Relaxed crystal structures

Rh2SbTe2 (P63/mmc), relaxed in r2SCAN:
{"group": "P6_3/mmc", "cell": {"a": 3.957, "c": 16.662}, "sites": [["Rh", "4e", 0, 0, 0.1659], ["Sb", "2c", "1/3", "2/3", 0.25], ["Te", "4f", "1/3", "2/3", 0.5835]]}

Ir3Te5Se (P31m), relaxed in r2SCAN+rVV10:
{"group": "P31m", "cell": {"a": 6.755, "c": 5.378}, "sites": [["Ir", "3c", 0.3273, 0, 0], ["Se", "1a", 0, 0, 0.2309], ["Te", "2b", "1/3", "2/3", 0.254], ["Te", "3c", 0.6612, 0, 0.7429]]}

Ir3Te5Se (R3), relaxed in r2SCAN:
{"group": "R3", "cell": {"a": 6.775, "c": 16.498}, "sites": [["Ir", "9b", 0.3277, 0.002, 0], ["Se", "3a", 0, 0, 0.0743], ["Te", "3a", 0, 0, 0.4161], ["Te", "3a", 0, 0, 0.75], ["Te", "9b", 0.6618, 0.0001, 0.9158]]}

Ir4Te7Se (P3m1), relaxed in r2SCAN+rVV10:
{"group": "P3m1", "cell": {"a": 7.813, "c": 5.403}, "sites": [["Ir", "1a", 0, 0, 0], ["Ir", "3d", 0.5038, 0.4962, 0.0044], ["Se", "1c", "2/3", "1/3", 0.2352], ["Te", "3d", 0.1668, 0.8332, 0.256], ["Te", "1b", "1/3", "2/3", 0.7628], ["Te", "3d", 0.8337, 0.1663, 0.7416]]}

IrTe2 (P-1), no spin, relaxed in r2SCAN+rVV10:
{"group": "P-1", "cell": {"a": 16.822, "b": 3.971, "c": 6.726, "alpha": 72.64, "beta": 118.09, "gamma": 85.48}, "sites": [["Ir", "2i", 0.0885, 0.1224, 0.0187], ["Ir", "2i", 0.2964, 0.5652, 0.0086], ["Ir", "1d", 0.5, 0, 0], ["Te", "2i", 0.0882, 0.4968, 0.2858], ["Te", "2i", 0.2766, 0.9483, 0.2529], ["Te", "2i", 0.4821, 0.3804, 0.2507], ["Te", "2i", 0.8871, 0.2551, 0.2265], ["Te", "2i", 0.6841, 0.8152, 0.2379]]}
